Relaxed structures from a DFT study of these cases:
- the reaction Hf(hfac)* + F* + Hhfac(g) → Hf(hfac)2* + HF(g) at a top Hf atom (originally bonded to 6 F) on amorphous HfOF2
- the reaction Hf(hfac)2* + 2 F* → Hf vacancy + HfF2(hfac)2(g) at a top Hf atom (originally bonded to 6 F) on amorphous HfOF2
- the reaction Hf* + 4 F* → Hf vacancy + HfF4(g) at a top Hf atom (originally bonded to 6 F) on amorphous HfOF2
- the reaction Hf* + 4 F* + 2 Hhfac(g) → Hf vacancy + HfF2(hfac)2(g) + 2 HF(g) at a top Hf atom (originally bonded to 6 F) on amorphous HfOF2
- a top Hf atom (originally bonded to 6 F) carrying 1 hfac (the surface has 1 F fewer) on amorphous HfOF2
- a top Hf atom (originally bonded to 6 F) carrying 2 hfac (the surface has 2 F fewer) on amorphous HfOF2

They can include metastable forms and reference structures, such as a clean host or a free molecule. Learned potentials proposed many of the starting structures, and made any amorphous part.

A slab (C10F62H2Hf26O30), relaxed in r2SCAN+rVV10 with the first 36 atoms held:
130
Lattice="11.8 0 0 0 11.8 0 0 0 32.5" pbc="T T F"
F 8.302 3.018 6
F 3.425 2.494 6.614
F 1.346 1.052 7.099
F 0.21 4.776 7.08
F 6.943 0.965 7.198
F 10.165 1.207 7.404
F 5.303 10.45 7.397
O 11.278 10.572 7.471
O 2.032 9.123 7.688
Hf 8.49 2.426 7.787
F 11.496 7.227 7.981
Hf 2.991 1.745 8.289
F 5.58 5.36 8.307
F 3.144 11.524 8.331
F 10.253 3.521 8.374
Hf 11.736 0.439 8.486
Hf 0.27 9.194 8.462
Hf 3.799 9.376 8.499
O 4.122 7.472 8.623
O 7.626 3.801 8.783
Hf 11.379 5.32 8.775
F 4.939 1.356 8.904
F 7.758 10.149 8.856
Hf 6.371 11.631 8.862
F 3.465 3.66 9.016
F 1.748 5.72 8.99
F 9.46 5.774 9.131
O 8.056 1.02 9.328
O 1.35 1.747 9.431
Hf 3.831 5.732 9.371
F 10.28 8.85 9.618
Hf 7.201 5.455 9.745
O 7.505 7.398 9.68
O 0.691 10.729 9.743
O 5.174 10.18 9.813
O 10.751 1.074 10.111
F 0.134 4.133 10.289
F 2.731 9.266 10.298
Hf 8.415 8.906 10.476
F 11.473 6.66 10.582
O 5.385 5.477 10.717
F 6.244 0.182 10.888
F 9.155 10.898 10.956
Hf 8.942 1.147 11.107
F 3.424 11.635 11.106
Hf 0.35 2.27 11.224
F 3.119 6.308 11.184
F 9.822 2.937 11.317
F 7.252 2.502 11.48
F 7.999 5.148 11.572
Hf 1.568 10.547 11.627
F 4.785 8.19 11.67
O 2.172 2.952 11.755
O 7.015 9.574 11.767
Hf 5.048 10.365 11.865
F 4.748 2.493 12.177
O 9.188 8.187 12.205
O 0.436 9.023 12.15
O 0.826 0.51 12.264
Hf 11.135 7.364 12.481
Hf 4.864 6.242 12.551
F 7.824 0.606 12.765
F 10.236 0.767 12.796
O 3.167 10.086 12.927
O 11.655 2.954 13.097
O 6.695 6.854 13.146
F 5.347 0.239 13.159
F 6.13 4.398 13.151
O 10.029 5.648 13.159
Hf 6.45 2.052 13.318
O 0.708 6.087 13.321
Hf 3.119 3.037 13.375
O 3.567 4.964 13.456
Hf 7.456 8.714 13.546
F 8.107 3.202 13.791
Hf 8.054 5.368 13.824
O 5.602 9.469 13.846
O 3.895 7.301 14.024
Hf 11.747 1.076 14.171
Hf 11.349 4.563 14.293
F 8.3 10.427 14.343
F 2.028 1.596 14.376
F 10.943 8.152 14.429
F 4.865 2.468 14.58
Hf 3.707 9.207 14.596
F 1.712 4.066 14.666
Hf 2.282 6.238 14.708
F 8.477 7.308 14.731
O 0.6 11.093 14.814
F 7.201 1.054 15.025
O 1.837 8.3 15.107
F 10.004 0.545 15.217
F 9.585 4.597 15.293
F 11.499 2.643 15.494
F 7.067 5.147 15.45
Hf 0.207 9.417 15.646
F 0.362 5.771 15.774
F 5.505 7.752 16.125
F 10.05 10.008 16.117
F 3.838 10.195 16.232
Hf 8.402 11.467 16.19
F 3.057 5.801 16.393
O 7.335 9.555 16.444
F 3.866 1.114 16.934
O 6.581 0.079 17.231
O 8.849 1.532 17.158
C 5.926 7.88 17.41
C 6.984 8.99 17.521
F 0.575 9.449 17.499
C 6.091 1.153 17.7
C 8.145 2.401 17.727
F 6.416 6.709 17.795
C 6.767 2.338 17.938
F 10.163 3.647 17.905
C 4.6 1.055 18.053
F 8.303 4.74 18.124
F 4.864 8.169 18.157
O 8.949 10.968 18.174
H 6.254 3.173 18.388
C 8.919 3.577 18.351
F 4.343 11.705 18.674
F 4.212 2.059 18.85
C 7.461 9.24 18.801
C 8.457 10.182 19.027
H 7.091 8.647 19.624
F 8.961 3.388 19.686
F 10.378 10.214 20.386
C 9.055 10.352 20.429
F 8.77 11.583 20.878
F 8.561 9.465 21.298

A slab (C10F62H2Hf26O30), relaxed in r2SCAN+rVV10 with the first 36 atoms held:
130
Lattice="11.8 0 0 0 11.8 0 0 0 32.5" pbc="T T F"
F 8.302 3.018 6
F 3.425 2.494 6.614
F 1.346 1.052 7.099
F 0.21 4.776 7.08
F 6.943 0.965 7.198
F 10.165 1.207 7.404
F 5.303 10.45 7.397
O 11.278 10.572 7.471
O 2.032 9.123 7.688
Hf 8.49 2.426 7.787
F 11.496 7.227 7.981
Hf 2.991 1.745 8.289
F 5.58 5.36 8.307
F 3.144 11.524 8.331
F 10.253 3.521 8.374
Hf 11.736 0.439 8.486
Hf 0.27 9.194 8.462
Hf 3.799 9.376 8.499
O 4.122 7.472 8.623
O 7.626 3.801 8.783
Hf 11.379 5.32 8.775
F 4.939 1.356 8.904
F 7.758 10.149 8.856
Hf 6.371 11.631 8.862
F 3.465 3.66 9.016
F 1.748 5.72 8.99
F 9.46 5.774 9.131
O 8.056 1.02 9.328
O 1.35 1.747 9.431
Hf 3.831 5.732 9.371
F 10.28 8.85 9.618
Hf 7.201 5.455 9.745
O 7.505 7.398 9.68
O 0.691 10.729 9.743
O 5.174 10.18 9.813
O 10.751 1.074 10.111
F 0.134 4.133 10.289
F 2.731 9.266 10.298
Hf 8.415 8.906 10.476
F 11.473 6.66 10.582
O 5.385 5.476 10.717
F 6.245 0.182 10.888
F 9.155 10.898 10.956
Hf 8.942 1.147 11.107
F 3.424 11.635 11.105
Hf 0.35 2.271 11.224
F 3.118 6.307 11.183
F 9.823 2.937 11.317
F 7.252 2.502 11.479
F 7.999 5.148 11.572
Hf 1.568 10.548 11.627
F 4.785 8.19 11.668
O 2.171 2.953 11.755
O 7.015 9.574 11.767
Hf 5.048 10.366 11.865
F 4.748 2.493 12.176
O 9.188 8.187 12.206
O 0.437 9.023 12.15
O 0.826 0.51 12.264
Hf 11.135 7.363 12.481
Hf 4.863 6.242 12.55
F 7.824 0.608 12.766
F 10.235 0.766 12.796
O 3.167 10.087 12.926
O 11.655 2.954 13.096
O 6.695 6.853 13.146
F 5.348 0.239 13.159
F 6.132 4.394 13.151
O 10.029 5.647 13.159
Hf 6.45 2.054 13.318
O 0.709 6.087 13.321
Hf 3.119 3.037 13.375
O 3.568 4.963 13.456
Hf 7.455 8.713 13.547
F 8.11 3.202 13.791
Hf 8.054 5.368 13.824
O 5.601 9.469 13.845
O 3.893 7.302 14.022
Hf 11.747 1.076 14.17
Hf 11.35 4.563 14.293
F 8.296 10.43 14.341
F 2.027 1.596 14.376
F 10.945 8.15 14.429
F 4.863 2.466 14.58
Hf 3.707 9.208 14.596
F 1.713 4.066 14.666
Hf 2.283 6.238 14.709
F 8.477 7.308 14.73
O 0.599 11.093 14.813
F 7.198 1.057 15.027
O 1.838 8.3 15.11
F 10.003 0.546 15.216
F 9.586 4.597 15.294
F 7.068 5.146 15.45
F 11.499 2.643 15.494
Hf 0.207 9.418 15.646
F 0.363 5.771 15.775
F 5.5 7.754 16.123
F 10.049 10.005 16.108
F 3.837 10.2 16.229
Hf 8.403 11.467 16.189
F 3.061 5.8 16.393
O 7.334 9.553 16.44
F 3.868 1.112 16.966
O 6.586 0.075 17.236
O 8.851 1.531 17.16
C 5.923 7.882 17.408
C 6.984 8.989 17.518
F 0.567 9.457 17.5
C 6.098 1.144 17.717
C 8.149 2.397 17.736
F 6.41 6.71 17.793
F 10.165 3.647 17.907
C 6.772 2.329 17.956
C 4.61 1.041 18.079
F 8.302 4.737 18.123
F 4.863 8.174 18.155
O 8.956 10.96 18.168
H 6.26 3.162 18.412
C 8.921 3.576 18.355
F 4.36 11.682 18.688
C 7.464 9.237 18.797
F 4.227 2.034 18.891
C 8.466 10.172 19.02
H 7.094 8.645 19.62
F 8.965 3.394 19.691
F 10.389 9.992 20.359
C 9.096 10.311 20.411
F 8.988 11.579 20.825
F 8.499 9.524 21.313

A slab (C10F62H2Hf26O30), relaxed in r2SCAN+rVV10 with the first 36 atoms held:
130
Lattice="11.8 0 0 0 11.8 0 0 0 32.5" pbc="T T F"
F 8.302 3.018 6
F 3.425 2.494 6.614
F 1.346 1.052 7.099
F 0.21 4.776 7.08
F 6.943 0.965 7.198
F 10.165 1.207 7.404
F 5.303 10.45 7.397
O 11.278 10.572 7.471
O 2.032 9.123 7.688
Hf 8.49 2.426 7.787
F 11.496 7.227 7.981
Hf 2.991 1.745 8.289
F 5.58 5.36 8.307
F 3.144 11.524 8.331
F 10.253 3.521 8.374
Hf 11.736 0.439 8.486
Hf 0.27 9.194 8.462
Hf 3.799 9.376 8.499
O 4.122 7.472 8.623
O 7.626 3.801 8.783
Hf 11.379 5.32 8.775
F 4.939 1.356 8.904
F 7.758 10.149 8.856
Hf 6.371 11.631 8.862
F 3.465 3.66 9.016
F 1.748 5.72 8.99
F 9.46 5.774 9.131
O 8.056 1.02 9.328
O 1.35 1.747 9.431
Hf 3.831 5.732 9.371
F 10.28 8.85 9.618
Hf 7.201 5.455 9.745
O 7.505 7.398 9.68
O 0.691 10.729 9.743
O 5.174 10.18 9.813
O 10.751 1.074 10.111
F 0.139 4.143 10.285
F 2.742 9.28 10.299
Hf 8.423 8.899 10.481
F 11.454 6.661 10.623
O 5.387 5.456 10.716
F 6.279 0.157 10.901
F 9.132 10.894 10.957
Hf 8.93 1.144 11.103
Hf 0.345 2.275 11.2
F 3.125 6.304 11.186
F 3.444 11.632 11.151
F 9.791 2.942 11.293
F 7.24 2.492 11.5
F 7.996 5.129 11.575
Hf 1.58 10.549 11.641
O 2.174 2.963 11.735
F 4.81 8.164 11.667
O 7.012 9.534 11.781
Hf 5.047 10.331 11.88
O 0.457 9.01 12.116
O 0.844 0.539 12.22
F 4.758 2.455 12.175
O 9.2 8.172 12.204
Hf 4.872 6.221 12.543
Hf 11.148 7.39 12.529
F 10.242 0.752 12.728
F 7.837 0.622 12.809
O 3.19 10.003 12.929
O 11.633 2.979 13.062
F 5.362 0.216 13.177
F 6.151 4.342 13.171
O 10.035 5.637 13.164
O 6.704 6.814 13.151
Hf 6.443 2.036 13.332
Hf 3.116 2.995 13.35
O 0.71 6.068 13.337
O 3.597 4.921 13.433
Hf 7.457 8.661 13.549
Hf 8.075 5.325 13.825
F 8.102 3.149 13.858
O 5.624 9.475 13.886
O 3.919 7.286 14.016
Hf 11.706 1.109 14.121
F 8.504 10.374 14.143
Hf 11.355 4.559 14.291
F 2.013 1.558 14.353
F 11.046 8.288 14.477
F 4.861 2.423 14.595
F 1.731 4.011 14.634
O 0.374 11.09 14.605
Hf 2.315 6.156 14.694
F 8.548 7.245 14.67
Hf 3.71 9.158 14.659
F 9.843 0.757 15.116
F 7.188 0.945 15.108
O 1.858 8.134 15.07
F 9.591 4.584 15.303
F 11.514 2.656 15.489
F 7.082 5.2 15.469
Hf 0.476 9.485 15.664
F 0.423 5.688 15.799
F 2.523 10.374 15.819
Hf 8.478 11.305 15.974
O 7.671 9.254 16.211
F 10.196 10.291 16.239
F 3.164 5.699 16.351
O 4.754 8.75 16.473
F 4.19 0.649 16.958
F 9.915 7.786 17.037
C 7.623 8.425 17.194
O 6.78 11.397 17.245
C 5.178 8.119 17.455
O 9.101 0.77 17.556
F 0.536 9.467 17.561
C 6.518 7.833 17.761
C 6.324 0.582 17.903
C 8.966 8.15 17.901
C 4.811 0.508 18.135
F 10.14 3.252 18.06
F 2.904 7.876 18.104
C 8.45 1.623 18.227
C 7.067 1.647 18.388
C 4.142 7.675 18.518
F 9.348 9.288 18.517
H 6.689 7.179 18.601
F 4.48 11.118 18.646
F 4.309 6.393 18.849
F 8.879 7.198 18.829
C 9.33 2.665 18.934
F 4.379 1.461 18.96
H 6.594 2.432 18.954
F 8.592 3.606 19.535
F 4.342 8.412 19.63
F 10.072 2.053 19.866

A slab (C10F62H2Hf26O30), relaxed in r2SCAN+rVV10 with the first 36 atoms held:
130
Lattice="11.8 0 0 0 11.8 0 0 0 32.5" pbc="T T F"
F 8.302 3.018 6
F 3.425 2.494 6.614
F 1.346 1.052 7.099
F 0.21 4.776 7.08
F 6.943 0.965 7.198
F 10.165 1.207 7.404
F 5.303 10.45 7.397
O 11.278 10.572 7.471
O 2.032 9.123 7.688
Hf 8.49 2.426 7.787
F 11.496 7.227 7.981
Hf 2.991 1.745 8.289
F 5.58 5.36 8.307
F 3.144 11.524 8.331
F 10.253 3.521 8.374
Hf 11.736 0.439 8.486
Hf 0.27 9.194 8.462
Hf 3.799 9.376 8.499
O 4.122 7.472 8.623
O 7.626 3.801 8.783
Hf 11.379 5.32 8.775
F 4.939 1.356 8.904
F 7.758 10.149 8.856
Hf 6.371 11.631 8.862
F 3.465 3.66 9.016
F 1.748 5.72 8.99
F 9.46 5.774 9.131
O 8.056 1.02 9.328
O 1.35 1.747 9.431
Hf 3.831 5.732 9.371
F 10.28 8.85 9.618
Hf 7.201 5.455 9.745
O 7.505 7.398 9.68
O 0.691 10.729 9.743
O 5.174 10.18 9.813
O 10.751 1.074 10.111
F 0.117 4.117 10.276
F 2.801 9.282 10.306
Hf 8.428 8.89 10.498
F 11.437 6.545 10.553
O 5.415 5.424 10.735
F 6.315 0.145 10.909
F 9.113 10.877 10.903
Hf 8.963 1.11 11.088
Hf 0.329 2.278 11.218
F 3.161 6.267 11.211
F 3.473 11.586 11.218
F 7.266 2.521 11.541
F 9.894 2.888 11.462
F 8.049 5.043 11.543
F 4.862 8.095 11.676
O 0.556 8.764 11.744
Hf 1.602 10.471 11.719
O 2.089 3.108 11.789
O 7.051 9.506 11.818
Hf 5.078 10.269 11.875
O 1.014 0.616 12.07
F 4.754 2.465 12.191
O 9.252 8.113 12.207
Hf 11.219 7.378 12.416
F 10.381 0.51 12.553
Hf 4.918 6.195 12.577
F 7.924 0.672 12.804
O 10.097 5.502 12.945
O 3.27 9.885 12.921
O 6.799 6.792 13.141
F 5.402 0.175 13.176
Hf 6.447 1.972 13.344
F 6.161 4.446 13.301
O 0.749 5.991 13.302
O 11.627 2.738 13.366
Hf 3.102 2.984 13.354
O 3.596 4.901 13.474
Hf 8.23 5.321 13.589
Hf 7.554 8.683 13.643
O 0.629 10.593 13.652
F 8.034 3.222 13.931
O 5.677 9.411 13.887
F 8.591 10.479 13.883
Hf 0.081 0.707 13.966
O 4.023 7.209 14.123
Hf 11.399 4.557 14.195
F 2.085 1.451 14.323
F 11.206 8.193 14.333
F 4.882 2.418 14.601
F 1.702 3.941 14.685
Hf 2.335 6.143 14.727
F 8.591 7.01 14.701
Hf 3.818 9.113 14.685
F 9.978 0.65 14.872
F 7.208 0.942 15.028
O 1.921 8.118 15.082
F 9.566 4.634 15.175
Hf 0.566 9.602 15.455
F 2.547 10.441 15.648
F 7.728 9.267 15.673
F 10.304 10.119 15.679
F 0.352 5.627 15.763
Hf 8.534 11.24 15.859
F 0.442 11.786 15.855
F 11.307 2.721 16.33
F 3.066 5.589 16.393
O 4.735 9.099 16.59
O 9.091 1.131 17.046
O 6.686 11.255 16.955
F 0.443 9.426 17.37
C 10.865 2.55 17.641
C 10.155 1.192 17.734
C 4.649 9.305 17.832
O 9.061 10.407 17.791
F 10.047 3.556 17.898
F 2.723 7.953 18.019
C 6.085 11.302 18.052
F 6.508 1.816 18.237
F 0.137 2.638 18.411
C 10.682 0.178 18.509
C 5.164 10.378 18.546
F 4.631 7.09 18.587
C 3.892 8.207 18.603
C 10 10.755 18.552
C 6.442 0.699 18.962
H 11.564 0.332 19.108
F 10.234 8.498 19.242
F 7.64 0.504 19.543
H 4.849 10.488 19.572
C 10.317 9.751 19.669
F 5.545 0.882 19.936
F 3.663 8.537 19.879
F 11.524 9.955 20.198
F 9.403 9.92 20.648
